Relaxed structures from a DFT study of the Si vacancy at the threading edge (a-type) dislocation in SiC (P63mc)

They can include metastable forms and reference structures, such as a clean host or a free molecule. Learned potentials proposed many of the starting structures, and made any amorphous part.

The defect in the dipole's cell (C240Si239, charge -2), relaxed in r2SCAN:
479
Lattice="13.9724 -16.1839 0.0157 16.7774 16.1839 -0.0009 0 0 10.0766" pbc="T T T"
Si 14.786 -13.962 0.015
Si 10.381 -11.259 0.019
Si 13.457 -11.269 0.014
Si 8.976 -8.594 0.015
Si 12.02 -8.6 0.011
Si 7.485 -5.981 0.011
Si 10.504 -5.952 0.008
Si 3.013 -3.261 0.01
Si 8.918 -3.34 0.009
Si 24.556 -3.04 0.019
Si 9.973 -0.533 0.005
Si 26.452 -0.409 0.027
Si 29.571 -0.438 0.021
Si 4.032 2.115 0.008
Si 7.647 2.092 0.019
Si 28.446 2.246 0.019
Si 25.403 2.283 0.025
Si 24.142 5.017 0.021
Si 21.171 5.197 0.02
Si 19.644 7.734 0.004
Si 22.718 7.679 0.014
Si 21.201 10.25 0.006
Si 18.169 10.354 0.003
Si 13.731 13.084 0.005
Si 16.805 13.053 0.005
Si 4.822 -0.764 0.077
Si 7.136 -0.809 0.113
Si 23.261 -0.287 0.079
C 21.747 0.824 0.07
Si 22.497 2.543 0.137
C 18.979 -0.07 1.827
C 16.837 2.425 1.825
C 19.731 2.59 1.778
C 14.823 -13.962 1.906
C 10.402 -11.262 1.904
C 13.477 -11.275 1.905
C 16.613 -11.305 1.909
C 8.985 -8.604 1.895
C 12.029 -8.612 1.898
C 15.113 -8.582 1.902
C 18.231 -8.56 1.905
C 21.331 -8.545 1.907
C 7.486 -6.012 1.883
C 10.508 -5.976 1.891
C 13.538 -5.904 1.895
C 16.633 -5.829 1.896
C 22.902 -5.762 1.908
C 19.772 -5.724 1.906
C 5.97 -3.464 1.855
C 8.929 -3.384 1.884
C 3.033 -3.251 1.893
C 11.872 -3.234 1.893
C 14.912 -3.161 1.887
C 24.619 -3.084 1.918
C 18.06 -3.031 1.888
C 21.399 -2.935 1.887
C 7.343 -0.784 1.929
C 4.7 -0.665 1.931
C 10.063 -0.56 1.885
C 1.843 -0.487 1.881
C 12.999 -0.461 1.882
C 16.014 -0.382 1.875
C 26.539 -0.418 1.916
C 29.59 -0.443 1.908
C 23.496 -0.329 1.95
C 4.079 2.112 1.897
C 7.485 2.051 1.901
C 10.77 2.203 1.886
C 28.489 2.247 1.906
C 13.879 2.299 1.865
C 25.465 2.293 1.909
C 5.808 4.816 1.892
C 8.97 4.878 1.897
C 12.097 4.97 1.882
C 15.148 5.049 1.865
C 24.168 5.02 1.905
C 18.151 5.119 1.854
C 21.183 5.147 1.889
C 10.467 7.665 1.89
C 13.558 7.701 1.882
C 16.607 7.729 1.876
C 19.648 7.705 1.879
C 22.719 7.651 1.888
C 21.204 10.225 1.88
C 18.179 10.343 1.885
C 12.056 10.384 1.891
C 15.137 10.383 1.887
C 16.821 13.039 1.892
C 13.764 13.063 1.897
C 22.591 2.534 1.985
Si 21.09 1.49 2.346
Si 18.389 1.576 2.445
Si 13.183 -14.859 2.539
Si 11.893 -12.168 2.538
Si 14.998 -12.18 2.529
Si 10.485 -9.505 2.535
Si 13.557 -9.494 2.53
Si 16.665 -9.485 2.526
Si 19.786 -9.505 2.524
Si 9 -6.872 2.53
Si 5.948 -6.821 2.529
Si 12.037 -6.844 2.527
Si 15.108 -6.773 2.523
Si 18.226 -6.7 2.523
Si 21.332 -6.677 2.53
Si 7.466 -4.298 2.518
Si 4.458 -4.241 2.519
Si 10.443 -4.227 2.522
Si 13.44 -4.114 2.52
Si 16.549 -4.003 2.516
Si 26.134 -4.007 2.543
Si 19.752 -3.829 2.534
Si 6.005 -1.758 2.512
Si 8.764 -1.644 2.517
Si 3.205 -1.489 2.538
Si 11.607 -1.446 2.515
Si 14.61 -1.367 2.505
Si 27.998 -1.343 2.547
Si 17.758 -1.212 2.499
Si 5.659 1.015 2.479
Si 9.279 1.154 2.5
Si 2.346 1.265 2.511
Si 12.45 1.312 2.502
Si 15.487 1.394 2.489
Si 4.192 3.927 2.503
Si 7.41 3.893 2.497
Si 10.59 4.009 2.503
Si 13.682 4.088 2.499
Si 25.615 4.054 2.545
Si 16.693 4.173 2.487
Si 19.684 4.276 2.483
Si 8.926 6.719 2.513
Si 24.218 6.744 2.538
Si 12.033 6.774 2.511
Si 15.097 6.817 2.508
Si 18.125 6.848 2.509
Si 21.174 6.849 2.53
Si 19.665 9.424 2.523
Si 10.481 9.491 2.518
Si 13.584 9.487 2.517
Si 16.639 9.48 2.518
Si 18.272 12.091 2.525
Si 15.255 12.154 2.524
Si 17.062 14.813 2.524
Si 22.975 -3.927 2.552
Si 24.931 -1.308 2.583
Si 21.929 -1.225 2.638
Si 26.893 1.348 2.551
Si 23.902 1.445 2.585
Si 22.634 4.215 2.601
C 5.98 -1.849 4.33
C 20.929 1.426 4.303
C 18.278 1.632 4.348
C 13.227 -14.861 4.439
C 11.913 -12.174 4.434
C 15.015 -12.183 4.43
C 10.491 -9.516 4.427
C 13.567 -9.499 4.427
C 16.67 -9.489 4.429
C 19.787 -9.523 4.433
C 8.998 -6.894 4.417
C 12.037 -6.856 4.42
C 5.946 -6.832 4.41
C 15.107 -6.776 4.425
C 18.226 -6.712 4.43
C 21.334 -6.7 4.436
C 4.453 -4.268 4.392
C 7.468 -4.329 4.396
C 10.44 -4.254 4.408
C 13.424 -4.125 4.417
C 16.542 -3.998 4.422
C 26.167 -4.025 4.443
C 19.763 -3.843 4.436
C 8.793 -1.718 4.401
C 3.247 -1.51 4.415
C 11.576 -1.472 4.412
C 14.595 -1.382 4.404
C 28.051 -1.353 4.443
C 21.981 -1.319 4.386
C 17.797 -1.2 4.394
C 5.624 1.076 4.419
C 9.26 1.161 4.418
C 2.385 1.269 4.422
C 12.391 1.302 4.407
C 26.925 1.34 4.446
C 15.413 1.383 4.389
C 4.196 3.932 4.413
C 7.402 3.863 4.412
C 10.575 3.998 4.408
C 25.621 4.035 4.439
C 13.659 4.074 4.4
C 16.661 4.181 4.384
C 19.649 4.318 4.359
C 8.921 6.7 4.416
C 24.205 6.712 4.43
C 12.032 6.759 4.411
C 15.091 6.813 4.402
C 21.171 6.845 4.406
C 18.115 6.858 4.391
C 19.665 9.417 4.401
C 10.495 9.463 4.422
C 13.598 9.477 4.414
C 16.646 9.48 4.405
C 15.284 12.146 4.416
C 18.292 12.084 4.405
C 17.113 14.801 4.421
C 22.997 -3.989 4.458
C 24.981 -1.325 4.456
C 23.908 1.383 4.458
C 22.591 4.12 4.47
Si 19.171 0.083 4.939
Si 16.616 -11.309 5.042
Si 12.028 -8.624 5.05
Si 15.115 -8.584 5.044
Si 18.233 -8.566 5.043
Si 21.332 -8.553 5.045
Si 7.482 -6.037 5.049
Si 10.501 -5.999 5.048
Si 13.533 -5.91 5.042
Si 16.635 -5.82 5.039
Si 19.777 -5.729 5.04
Si 5.967 -3.514 5.048
Si 3.055 -3.268 5.038
Si 11.852 -3.249 5.04
Si 14.9 -3.158 5.033
Si 18.077 -2.996 5.031
Si 4.81 -0.685 5.005
Si 12.966 -0.473 5.032
Si 16.036 -0.369 5.006
Si 7.486 2.01 5.038
Si 4.081 2.123 5.026
Si 10.756 2.198 5.03
Si 13.851 2.279 5.024
Si 16.794 2.421 5.016
Si 19.688 2.599 4.964
Si 5.808 4.806 5.029
Si 8.966 4.858 5.023
Si 12.092 4.956 5.025
Si 15.138 5.039 5.021
Si 18.134 5.121 5.015
Si 21.155 5.117 5.045
Si 10.474 7.651 5.032
Si 13.562 7.694 5.032
Si 16.607 7.725 5.03
Si 19.644 7.692 5.037
Si 21.201 10.207 5.044
Si 18.187 10.335 5.037
Si 12.07 10.377 5.042
Si 15.15 10.379 5.038
Si 16.849 13.032 5.042
Si 13.792 13.061 5.045
Si 14.843 -13.969 5.054
Si 10.398 -11.283 5.059
Si 13.483 -11.285 5.051
Si 8.973 -8.637 5.056
Si 22.921 -5.786 5.057
Si 8.92 -3.437 5.051
Si 24.648 -3.087 5.077
Si 21.458 -2.955 5.066
Si 7.311 -1.043 5.102
Si 10 -0.574 5.057
Si 1.911 -0.496 5.062
Si 29.638 -0.451 5.066
Si 23.465 -0.38 5.123
Si 26.567 -0.435 5.081
Si 28.5 2.232 5.063
Si 22.424 2.272 5.074
Si 25.44 2.257 5.084
Si 24.133 4.948 5.079
Si 22.71 7.629 5.051
C 19.342 -0.206 6.821
C 14.832 -13.964 6.949
C 10.393 -11.271 6.945
C 13.475 -11.274 6.942
C 16.609 -11.305 6.938
C 8.974 -8.62 6.937
C 12.025 -8.608 6.937
C 15.11 -8.58 6.938
C 18.23 -8.574 6.942
C 21.331 -8.556 6.945
C 7.487 -6.003 6.923
C 10.494 -5.965 6.93
C 13.531 -5.895 6.933
C 16.634 -5.824 6.936
C 19.764 -5.744 6.941
C 5.963 -3.495 6.91
C 8.888 -3.358 6.917
C 3.046 -3.266 6.909
C 11.839 -3.225 6.925
C 14.903 -3.148 6.927
C 18.07 -3.014 6.929
C 5.146 -0.777 6.878
C 6.794 -0.809 6.887
C 9.842 -0.557 6.935
C 2.028 -0.5 6.945
C 12.935 -0.468 6.919
C 16.049 -0.391 6.891
C 23.462 -0.376 6.949
C 4.088 2.119 6.929
C 7.584 2.085 6.935
C 10.802 2.222 6.926
C 13.884 2.295 6.914
C 16.859 2.39 6.895
C 19.722 2.624 6.855
C 5.82 4.795 6.93
C 8.991 4.893 6.919
C 12.107 4.979 6.917
C 15.157 5.044 6.909
C 18.144 5.147 6.893
C 21.146 5.222 6.907
C 10.47 7.671 6.928
C 13.564 7.705 6.922
C 16.605 7.744 6.913
C 19.633 7.736 6.913
C 22.716 7.671 6.926
C 21.198 10.232 6.917
C 12.057 10.385 6.935
C 15.142 10.395 6.926
C 18.179 10.357 6.917
C 16.843 13.046 6.926
C 13.769 13.072 6.935
C 22.889 -5.763 6.957
C 24.594 -3.093 6.969
C 21.347 -2.918 6.964
C 26.543 -0.413 6.969
C 29.653 -0.443 6.954
C 28.484 2.243 6.951
C 22.36 2.35 6.954
C 25.417 2.264 6.96
C 24.122 4.958 6.956
Si 4.589 -2.485 7.549
Si 16.399 -2.176 7.541
Si 19.636 -2.016 7.514
Si 14.373 0.521 7.543
Si 17.462 0.65 7.511
Si 20.587 1.082 7.492
Si 12.287 3.188 7.548
Si 15.323 3.266 7.542
Si 18.24 3.409 7.516
Si 21.14 3.532 7.549
Si 10.52 5.856 7.549
Si 13.61 5.92 7.547
Si 16.631 5.989 7.543
Si 13.308 -13.055 7.575
Si 16.493 -13.108 7.573
Si 11.95 -10.385 7.573
Si 15.059 -10.387 7.567
Si 18.215 -10.428 7.566
Si 7.477 -7.722 7.572
Si 10.499 -7.731 7.57
Si 13.557 -7.691 7.565
Si 16.663 -7.655 7.561
Si 19.777 -7.605 7.562
Si 5.961 -5.181 7.568
Si 8.968 -5.106 7.571
Si 11.974 -5.014 7.563
Si 15.042 -4.95 7.558
Si 24.488 -4.87 7.574
Si 18.168 -4.848 7.553
Si 21.331 -4.776 7.567
Si 7.358 -2.552 7.571
Si 10.27 -2.339 7.562
Si 13.294 -2.258 7.553
Si 26.222 -2.189 7.575
Si 23.062 -2.031 7.576
Si 3.753 0.344 7.568
Si 8.112 0.336 7.584
Si 0.536 0.447 7.567
Si 11.274 0.448 7.56
Si 24.984 0.48 7.582
Si 28.151 0.47 7.583
Si 5.828 2.928 7.568
Si 9.127 3.087 7.553
Si 26.982 3.141 7.581
Si 23.94 3.161 7.589
Si 7.383 5.772 7.55
Si 25.674 5.807 7.58
Si 19.634 6.021 7.559
Si 22.687 5.951 7.574
Si 21.183 8.517 7.564
Si 8.906 8.589 7.555
Si 12.019 8.595 7.554
Si 15.09 8.624 7.553
Si 18.132 8.613 7.555
Si 19.728 11.17 7.559
Si 13.625 11.294 7.559
Si 16.697 11.277 7.558
Si 18.42 13.91 7.56
Si 15.364 13.967 7.561
C 5.964 -5.147 9.44
C 4.532 -2.47 9.434
C 7.413 -2.509 9.434
C 16.411 -2.174 9.448
C 3.569 0.37 9.439
C 8.306 0.372 9.44
C 11.367 0.468 9.443
C 14.418 0.532 9.436
C 17.468 0.63 9.396
C 20.454 0.9 9.381
C 12.318 3.207 9.445
C 15.353 3.287 9.421
C 18.267 3.427 9.377
C 21.184 3.544 9.42
C 13.618 5.934 9.441
C 16.64 5.999 9.428
C 19.649 6.031 9.438
C 22.701 5.979 9.449
C 21.189 8.533 9.446
C 15.086 8.631 9.446
C 18.131 8.618 9.443
C 19.716 11.177 9.449
C 14.423 -15.725 9.467
C 16.471 -13.099 9.476
C 13.287 -13.043 9.471
C 11.946 -10.371 9.466
C 15.052 -10.381 9.47
C 18.216 -10.431 9.473
C 7.483 -7.698 9.451
C 10.506 -7.711 9.459
C 13.558 -7.682 9.463
C 16.662 -7.657 9.465
C 19.774 -7.603 9.47
C 22.874 -7.591 9.474
C 8.984 -5.086 9.452
C 11.986 -4.996 9.458
C 15.05 -4.947 9.457
C 18.163 -4.861 9.459
C 24.47 -4.86 9.477
C 21.319 -4.78 9.474
C 10.313 -2.314 9.451
C 13.327 -2.244 9.451
C 26.195 -2.189 9.48
C 23.009 -2.079 9.491
C 19.602 -2.037 9.454
C 24.969 0.531 9.493
C 28.098 0.484 9.477
C 5.832 2.885 9.465
C 9.155 3.103 9.461
C 26.984 3.167 9.47
C 24.019 3.278 9.467
C 7.382 5.77 9.458
C 10.526 5.867 9.453
C 25.69 5.85 9.463
C 12.012 8.605 9.453
C 13.61 11.299 9.456
C 16.683 11.284 9.452
C 18.374 13.92 9.451
C 15.326 13.971 9.457
Si 16.93 2.394 10.03
Si 19.777 2.592 10.003
Si 16.594 -11.3 10.088
Si 15.106 -8.575 10.083
Si 18.231 -8.566 10.082
Si 21.331 -8.542 10.085
Si 13.54 -5.885 10.08
Si 16.639 -5.821 10.075
Si 19.764 -5.733 10.082
Si 22.882 -5.736 10.086
Si 5.963 -3.432 10.069
Si 11.872 -3.206 10.081
Si 14.928 -3.137 10.072
Si 18.078 -3.025 10.064
Si 21.329 -2.896 10.069
Si 1.898 -0.491 10.073
Si 12.996 -0.449 10.071
Si 16.063 -0.374 10.061
Si 19.151 -0.222 10.07
Si 10.856 2.235 10.072
Si 13.942 2.308 10.058
Si 5.82 4.797 10.069
Si 9.005 4.909 10.073
Si 12.127 4.994 10.066
Si 15.178 5.053 10.058
Si 18.168 5.136 10.058
Si 10.472 7.686 10.07
Si 13.563 7.718 10.069
Si 16.609 7.742 10.07
Si 12.037 10.41 10.075
Si 15.127 10.401 10.076

The defect in the dipole's cell (C240Si239, charge -1, net moment 1 μB), relaxed in r2SCAN:
479
Lattice="13.9724 -16.1839 0.0157 16.7774 16.1839 -0.0009 0 0 10.0766" pbc="T T T"
Si 14.794 -13.961 0.016
Si 10.387 -11.255 0.019
Si 13.462 -11.267 0.014
Si 8.978 -8.593 0.015
Si 12.022 -8.599 0.011
Si 7.485 -5.982 0.011
Si 10.503 -5.952 0.009
Si 3.014 -3.264 0.01
Si 8.915 -3.34 0.01
Si 24.562 -3.039 0.019
Si 9.969 -0.532 0.006
Si 26.466 -0.407 0.026
Si 29.581 -0.439 0.02
C 21.753 0.818 0.037
Si 4.037 2.115 0.009
Si 7.647 2.094 0.021
Si 28.456 2.249 0.019
Si 25.414 2.293 0.026
Si 24.145 5.018 0.022
Si 21.173 5.192 0.019
Si 19.646 7.73 0.004
Si 22.719 7.677 0.014
Si 21.202 10.247 0.007
Si 18.171 10.351 0.003
Si 13.738 13.083 0.006
Si 16.81 13.051 0.005
Si 4.822 -0.766 0.077
Si 7.133 -0.808 0.114
Si 23.263 -0.285 0.081
Si 22.498 2.536 0.132
C 18.972 -0.073 1.835
C 16.832 2.425 1.829
C 19.728 2.586 1.784
C 14.828 -13.962 1.906
C 10.406 -11.262 1.904
C 13.48 -11.275 1.905
C 16.616 -11.305 1.91
C 8.986 -8.607 1.895
C 12.03 -8.612 1.899
C 15.113 -8.582 1.902
C 18.232 -8.558 1.906
C 21.33 -8.54 1.907
C 7.486 -6.015 1.883
C 10.507 -5.977 1.891
C 13.537 -5.905 1.896
C 16.631 -5.829 1.897
C 22.901 -5.756 1.907
C 19.77 -5.72 1.908
C 5.969 -3.467 1.855
C 8.926 -3.383 1.885
C 3.033 -3.255 1.892
C 11.869 -3.233 1.894
C 14.908 -3.161 1.889
C 24.621 -3.078 1.915
C 18.053 -3.032 1.891
C 21.396 -2.93 1.888
C 7.338 -0.78 1.931
C 4.698 -0.668 1.93
C 10.059 -0.558 1.886
C 1.844 -0.488 1.88
C 12.995 -0.46 1.884
C 16.009 -0.383 1.879
C 26.544 -0.416 1.913
C 29.594 -0.443 1.907
C 23.499 -0.326 1.946
C 4.085 2.11 1.898
C 7.487 2.052 1.902
C 10.769 2.205 1.887
C 28.495 2.248 1.906
C 13.875 2.301 1.868
C 25.472 2.295 1.906
C 5.809 4.819 1.893
C 8.97 4.882 1.897
C 12.095 4.973 1.883
C 15.146 5.05 1.867
C 24.169 5.016 1.905
C 18.15 5.117 1.856
C 21.184 5.14 1.888
C 22.719 7.646 1.889
C 10.466 7.67 1.89
C 13.557 7.704 1.882
C 16.607 7.727 1.876
C 19.649 7.7 1.88
C 21.204 10.221 1.88
C 18.18 10.339 1.885
C 12.055 10.388 1.89
C 15.138 10.383 1.886
C 16.822 13.037 1.892
C 13.767 13.064 1.896
C 22.587 2.527 1.979
Si 21.084 1.495 2.366
Si 18.38 1.576 2.447
Si 13.192 -14.858 2.537
Si 11.9 -12.166 2.537
Si 15.003 -12.18 2.529
Si 10.487 -9.503 2.534
Si 13.559 -9.493 2.531
Si 16.666 -9.485 2.527
Si 19.785 -9.504 2.524
Si 8.999 -6.873 2.53
Si 5.948 -6.824 2.529
Si 12.035 -6.844 2.528
Si 15.105 -6.774 2.524
Si 18.223 -6.7 2.524
Si 21.33 -6.675 2.53
Si 7.465 -4.3 2.519
Si 4.459 -4.245 2.519
Si 10.439 -4.226 2.523
Si 13.435 -4.115 2.521
Si 16.541 -4.006 2.518
Si 26.139 -4.007 2.54
Si 22.974 -3.925 2.548
Si 19.744 -3.83 2.535
Si 6.003 -1.762 2.513
Si 8.759 -1.642 2.519
Si 3.205 -1.492 2.538
Si 11.601 -1.445 2.516
Si 14.601 -1.368 2.507
Si 28.007 -1.343 2.543
Si 17.744 -1.216 2.502
Si 5.67 1.008 2.478
Si 9.278 1.156 2.502
Si 2.353 1.264 2.511
Si 12.444 1.314 2.504
Si 15.479 1.395 2.491
Si 26.903 1.352 2.547
Si 4.195 3.925 2.503
Si 7.411 3.894 2.498
Si 10.588 4.012 2.504
Si 13.678 4.09 2.501
Si 25.621 4.058 2.543
Si 16.688 4.174 2.49
Si 19.682 4.277 2.485
Si 8.925 6.722 2.513
Si 24.219 6.743 2.538
Si 12.032 6.777 2.512
Si 15.095 6.818 2.509
Si 18.125 6.847 2.51
Si 21.175 6.845 2.53
Si 19.667 9.42 2.523
Si 10.48 9.493 2.518
Si 13.585 9.488 2.517
Si 16.64 9.479 2.518
Si 18.274 12.088 2.525
Si 15.259 12.153 2.523
Si 17.067 14.811 2.523
Si 24.939 -1.305 2.567
Si 21.916 -1.215 2.625
Si 23.909 1.452 2.569
Si 22.635 4.212 2.597
C 5.978 -1.853 4.33
C 20.932 1.429 4.308
C 13.234 -14.862 4.438
C 11.918 -12.174 4.433
C 15.02 -12.183 4.43
C 10.493 -9.517 4.426
C 13.569 -9.499 4.427
C 16.672 -9.488 4.429
C 19.788 -9.52 4.434
C 8.998 -6.896 4.417
C 12.036 -6.856 4.42
C 5.946 -6.837 4.41
C 15.106 -6.776 4.425
C 18.225 -6.709 4.431
C 21.333 -6.694 4.437
C 4.453 -4.273 4.392
C 7.467 -4.332 4.397
C 10.437 -4.255 4.408
C 13.42 -4.126 4.418
C 16.538 -3.999 4.424
C 26.166 -4.019 4.441
C 19.762 -3.835 4.438
C 8.789 -1.717 4.401
C 3.248 -1.514 4.414
C 11.57 -1.473 4.413
C 14.586 -1.384 4.406
C 28.057 -1.353 4.44
C 21.981 -1.308 4.377
C 24.993 -1.321 4.45
C 17.782 -1.205 4.397
C 5.629 1.073 4.419
C 9.258 1.163 4.419
C 2.39 1.268 4.422
C 12.387 1.303 4.409
C 26.934 1.342 4.442
C 15.408 1.384 4.392
C 23.916 1.389 4.442
C 18.271 1.634 4.351
C 4.199 3.932 4.413
C 7.403 3.865 4.413
C 10.574 4.001 4.409
C 25.627 4.035 4.437
C 13.656 4.076 4.402
C 16.658 4.181 4.387
C 19.649 4.314 4.362
C 8.921 6.704 4.416
C 24.207 6.708 4.429
C 12.03 6.763 4.412
C 15.089 6.815 4.403
C 21.173 6.837 4.407
C 18.114 6.855 4.392
C 19.666 9.411 4.401
C 10.493 9.469 4.422
C 13.596 9.481 4.414
C 16.646 9.478 4.405
C 15.285 12.146 4.415
C 18.293 12.079 4.405
C 17.117 14.798 4.419
C 22.997 -3.98 4.456
C 22.596 4.113 4.469
Si 19.129 0.078 4.943
Si 16.621 -11.308 5.043
Si 12.03 -8.624 5.05
Si 15.116 -8.584 5.045
Si 18.233 -8.566 5.044
Si 21.331 -8.552 5.046
Si 7.482 -6.039 5.049
Si 10.5 -5.999 5.048
Si 13.531 -5.911 5.043
Si 16.631 -5.822 5.041
Si 19.774 -5.728 5.041
Si 5.966 -3.517 5.048
Si 3.056 -3.272 5.038
Si 11.847 -3.25 5.041
Si 14.893 -3.159 5.035
Si 18.066 -3 5.032
Si 4.81 -0.688 5.005
Si 12.956 -0.472 5.034
Si 16.017 -0.368 5.009
Si 23.478 -0.37 5.042
Si 7.487 2.011 5.038
Si 4.087 2.121 5.026
Si 10.751 2.2 5.031
Si 13.844 2.281 5.026
Si 16.786 2.423 5.019
Si 19.686 2.595 4.959
Si 5.81 4.807 5.03
Si 8.964 4.86 5.023
Si 12.089 4.958 5.026
Si 15.134 5.041 5.023
Si 18.132 5.12 5.016
Si 21.157 5.11 5.044
Si 10.471 7.653 5.031
Si 13.56 7.696 5.032
Si 16.606 7.724 5.031
Si 19.646 7.687 5.038
Si 21.202 10.203 5.044
Si 18.189 10.331 5.037
Si 12.069 10.38 5.039
Si 15.151 10.379 5.038
Si 16.853 13.03 5.041
Si 13.798 13.061 5.043
Si 14.852 -13.968 5.054
Si 10.406 -11.28 5.058
Si 13.49 -11.283 5.051
Si 8.975 -8.638 5.056
Si 22.919 -5.783 5.054
Si 8.917 -3.437 5.051
Si 24.648 -3.085 5.064
Si 21.454 -2.949 5.057
Si 7.306 -1.043 5.103
Si 9.995 -0.573 5.059
Si 1.916 -0.497 5.061
Si 29.648 -0.451 5.064
Si 26.584 -0.429 5.073
Si 28.513 2.235 5.062
Si 22.43 2.272 5.066
Si 25.454 2.263 5.074
Si 24.137 4.948 5.077
Si 22.711 7.625 5.051
C 19.299 -0.221 6.824
C 14.84 -13.964 6.948
C 10.4 -11.268 6.944
C 13.48 -11.273 6.941
C 16.612 -11.304 6.939
C 8.975 -8.623 6.937
C 12.026 -8.607 6.937
C 15.111 -8.579 6.939
C 18.231 -8.572 6.943
C 21.331 -8.551 6.945
C 7.486 -6.007 6.923
C 10.493 -5.967 6.93
C 13.529 -5.895 6.934
C 16.631 -5.825 6.938
C 19.762 -5.739 6.942
C 5.963 -3.498 6.91
C 8.885 -3.359 6.917
C 3.047 -3.27 6.909
C 11.835 -3.225 6.926
C 14.896 -3.149 6.928
C 18.06 -3.018 6.931
C 5.145 -0.779 6.878
C 6.792 -0.81 6.888
C 9.836 -0.556 6.936
C 2.032 -0.502 6.944
C 12.925 -0.468 6.921
C 16.031 -0.394 6.894
C 23.56 -0.404 6.9
C 4.092 2.119 6.929
C 7.584 2.087 6.935
C 10.799 2.224 6.927
C 28.495 2.244 6.95
C 13.879 2.296 6.916
C 16.856 2.389 6.899
C 19.719 2.628 6.854
C 5.821 4.798 6.931
C 8.99 4.897 6.92
C 12.105 4.984 6.919
C 15.155 5.046 6.911
C 18.145 5.144 6.894
C 21.16 5.19 6.909
C 10.468 7.678 6.928
C 13.561 7.712 6.922
C 16.606 7.742 6.914
C 19.64 7.722 6.914
C 22.717 7.662 6.926
C 21.199 10.227 6.917
C 18.182 10.35 6.917
C 12.051 10.402 6.934
C 15.142 10.396 6.925
C 16.846 13.043 6.925
C 13.773 13.074 6.933
C 22.887 -5.75 6.956
C 24.591 -3.056 6.961
C 21.339 -2.905 6.962
C 26.56 -0.414 6.963
C 29.661 -0.445 6.952
C 22.395 2.296 6.951
C 25.438 2.275 6.955
C 24.128 4.952 6.954
Si 4.59 -2.487 7.549
Si 16.385 -2.179 7.545
Si 19.608 -2.024 7.522
Si 14.357 0.522 7.547
Si 17.423 0.65 7.522
Si 20.464 1.074 7.512
Si 15.315 3.269 7.545
Si 18.232 3.413 7.521
Si 10.517 5.859 7.55
Si 13.607 5.924 7.548
Si 16.631 5.99 7.545
Si 13.32 -13.052 7.576
Si 16.501 -13.107 7.573
Si 11.957 -10.382 7.573
Si 15.064 -10.386 7.568
Si 18.217 -10.427 7.567
Si 7.478 -7.725 7.572
Si 10.5 -7.731 7.571
Si 13.558 -7.69 7.566
Si 16.662 -7.655 7.563
Si 19.775 -7.605 7.564
Si 22.877 -7.591 7.571
Si 5.961 -5.183 7.568
Si 8.966 -5.107 7.572
Si 11.971 -5.014 7.564
Si 15.037 -4.952 7.559
Si 18.16 -4.852 7.556
Si 24.482 -4.86 7.576
Si 21.324 -4.779 7.569
Si 7.356 -2.552 7.572
Si 10.265 -2.339 7.563
Si 13.286 -2.259 7.555
Si 26.24 -2.186 7.579
Si 23.034 -2.065 7.591
Si 3.757 0.344 7.569
Si 8.108 0.336 7.585
Si 0.546 0.448 7.567
Si 11.266 0.449 7.562
Si 25.059 0.522 7.594
Si 28.174 0.476 7.584
Si 5.83 2.929 7.569
Si 9.125 3.089 7.554
Si 12.281 3.191 7.55
Si 23.96 3.163 7.591
Si 27.005 3.153 7.581
Si 21.159 3.497 7.554
Si 7.383 5.774 7.551
Si 25.681 5.808 7.581
Si 22.691 5.944 7.575
Si 19.643 6.006 7.56
Si 21.185 8.512 7.565
Si 12.015 8.602 7.554
Si 15.091 8.624 7.554
Si 18.137 8.605 7.556
Si 19.73 11.167 7.559
Si 13.629 11.295 7.559
Si 16.701 11.273 7.558
Si 18.425 13.908 7.559
Si 15.373 13.966 7.561
C 5.964 -5.149 9.44
C 4.531 -2.472 9.434
C 7.412 -2.509 9.435
C 3.57 0.37 9.439
C 8.302 0.374 9.441
C 11.362 0.47 9.444
C 14.412 0.533 9.439
C 17.458 0.629 9.403
C 20.437 0.894 9.387
C 12.315 3.21 9.446
C 15.35 3.288 9.423
C 18.265 3.423 9.381
C 21.185 3.534 9.42
C 13.616 5.937 9.442
C 16.64 5.998 9.43
C 19.652 6.023 9.438
C 22.703 5.974 9.449
C 21.19 8.529 9.446
C 15.087 8.632 9.446
C 18.134 8.613 9.444
C 19.717 11.174 9.449
C 14.427 -15.725 9.467
C 16.475 -13.099 9.476
C 13.293 -13.042 9.471
C 11.95 -10.371 9.466
C 15.055 -10.38 9.47
C 18.217 -10.429 9.473
C 7.483 -7.702 9.451
C 10.506 -7.711 9.459
C 13.558 -7.682 9.464
C 16.662 -7.656 9.466
C 19.773 -7.599 9.472
C 22.873 -7.584 9.474
C 8.982 -5.086 9.453
C 11.984 -4.996 9.459
C 15.047 -4.947 9.458
C 18.158 -4.861 9.46
C 24.469 -4.851 9.476
C 21.315 -4.774 9.474
C 10.31 -2.313 9.452
C 13.323 -2.243 9.453
C 16.405 -2.174 9.45
C 26.199 -2.186 9.48
C 23.003 -2.074 9.49
C 19.593 -2.038 9.458
C 24.978 0.537 9.49
C 28.104 0.485 9.476
C 5.833 2.887 9.466
C 9.154 3.107 9.462
C 26.992 3.169 9.469
C 24.022 3.275 9.467
C 7.383 5.775 9.459
C 25.692 5.848 9.463
C 10.525 5.872 9.454
C 12.011 8.611 9.452
C 13.611 11.301 9.455
C 16.685 11.282 9.452
C 18.376 13.919 9.451
C 15.329 13.971 9.456
Si 16.921 2.396 10.034
Si 19.773 2.593 10.012
Si 16.597 -11.299 10.089
Si 15.106 -8.575 10.084
Si 18.229 -8.565 10.083
Si 21.329 -8.539 10.085
Si 13.537 -5.886 10.081
Si 16.633 -5.823 10.077
Si 19.758 -5.733 10.083
Si 22.88 -5.733 10.086
Si 5.962 -3.433 10.069
Si 11.867 -3.206 10.082
Si 14.92 -3.139 10.074
Si 18.066 -3.029 10.068
Si 21.315 -2.898 10.074
Si 1.903 -0.493 10.073
Si 12.988 -0.449 10.073
Si 16.05 -0.375 10.065
Si 19.135 -0.227 10.08
Si 10.852 2.237 10.073
Si 13.936 2.31 10.061
Si 5.821 4.798 10.07
Si 9.004 4.912 10.074
Si 12.124 4.997 10.068
Si 15.175 5.055 10.06
Si 18.167 5.135 10.06
Si 10.471 7.69 10.071
Si 13.563 7.72 10.069
Si 16.61 7.741 10.071
Si 12.039 10.413 10.074
Si 15.13 10.401 10.076
